Relaxed crystal structures

Eu3SnI8 (R-3m), relaxed in r2SCAN+rVV10:
{"group": "R-3m", "cell": {"a": 4.599, "c": 84.05}, "sites": [["Eu", "3a", 0, 0, 0], ["Eu", "6c", 0, 0, 0.4173], ["Sn", "3b", 0, 0, 0.5], ["I", "6c", 0, 0, 0.062], ["I", "6c", 0, 0, 0.1453], ["I", "6c", 0, 0, 0.2275], ["I", "6c", 0, 0, 0.3114]]}

Eu2Sn (P63/mmc), relaxed in r2SCAN+rVV10:
{"group": "P6_3/mmc", "cell": {"a": 5.536, "c": 7.099}, "sites": [["Eu", "2a", 0, 0, 0], ["Eu", "2c", "1/3", "2/3", 0.25], ["Sn", "2d", "1/3", "2/3", 0.75]]}

Eu3SnI8 (Pm), relaxed in r2SCAN+rVV10:
{"group": "Pm", "cell": {"a": 8.634, "b": 4.988, "c": 10.299, "beta": 90.8}, "sites": [["Sn", "1a", 0.245, 0, 0.118], ["Eu", "1b", 0.3095, 0.5, 0.6339], ["Eu", "1b", 0.7715, 0.5, 0.9187], ["Eu", "1a", 0.7957, 0, 0.4202], ["I", "1a", 0.1934, 0, 0.4533], ["I", "1b", 0.3783, 0.5, 0.9545], ["I", "1b", 0.9136, 0.5, 0.6148], ["I", "1a", 0.6715, 0, 0.1097], ["I", "1a", 0.0406, 0, 0.8776], ["I", "1b", 0.543, 0.5, 0.3826], ["I", "1b", 1.0113, 0.5, 0.1932], ["I", "1a", 0.5723, 0, 0.7073]]}

Eu3SnI8 (P-3m1), relaxed in r2SCAN+rVV10:
{"group": "P-3m1", "cell": {"a": 9.222, "c": 6.974}, "sites": [["Sn", "1a", 0, 0, 0], ["Eu", "3e", 0.5, 0, 0], ["I", "2d", "1/3", "2/3", 0.7362], ["I", "6i", 0.1646, 0.8354, 0.2596]]}

Eu3SnI8 (P1), relaxed in r2SCAN+rVV10:
{"group": "P1", "cell": {"a": 7.608, "b": 8.11, "c": 7.768, "alpha": 90.13, "beta": 90.79, "gamma": 89.67}, "sites": [["Sn", "1a", 0.267, 0.03, 0.25], ["Eu", "1a", 0.7253, 0.9162, 0.7245], ["Eu", "1a", 0.7295, 0.5206, 0.2253], ["Eu", "1a", 0.3036, 0.4215, 0.7275], ["I", "1a", 0.1106, 0.3607, 0.1217], ["I", "1a", 0.9243, 0.5778, 0.6169], ["I", "1a", 0.9259, 0.8599, 0.1174], ["I", "1a", 0.1003, 0.081, 0.6083], ["I", "1a", 0.5922, 0.226, -0.0378], ["I", "1a", 0.441, 0.7155, 0.463], ["I", "1a", 0.4471, 0.7246, -0.0345], ["I", "1a", 0.5769, 0.2159, 0.4618]]}

Eu3SnI2 (P-3m1), relaxed in r2SCAN+rVV10:
{"group": "P-3m1", "cell": {"a": 4.685, "c": 11.076}, "sites": [["Sn", "1a", 0, 0, 0], ["Eu", "2d", "1/3", "2/3", 0.1498], ["I", "2d", "1/3", "2/3", 0.6641], ["Eu", "1b", 0, 0, 0.5]]}

Eu3SnTeI6 (R3m), relaxed in r2SCAN+rVV10:
{"group": "R3m", "cell": {"a": 12.006, "c": 10.536}, "sites": [["Sn", "3a", 0, 0, 0.02], ["Te", "3a", 0, 0, 0.2849], ["Eu", "9b", 0.153, 0.847, 0.3384], ["I", "9b", 0.8221, 0.1779, 0.3629], ["I", "9b", 0.1191, 0.8809, 0.6388]]}
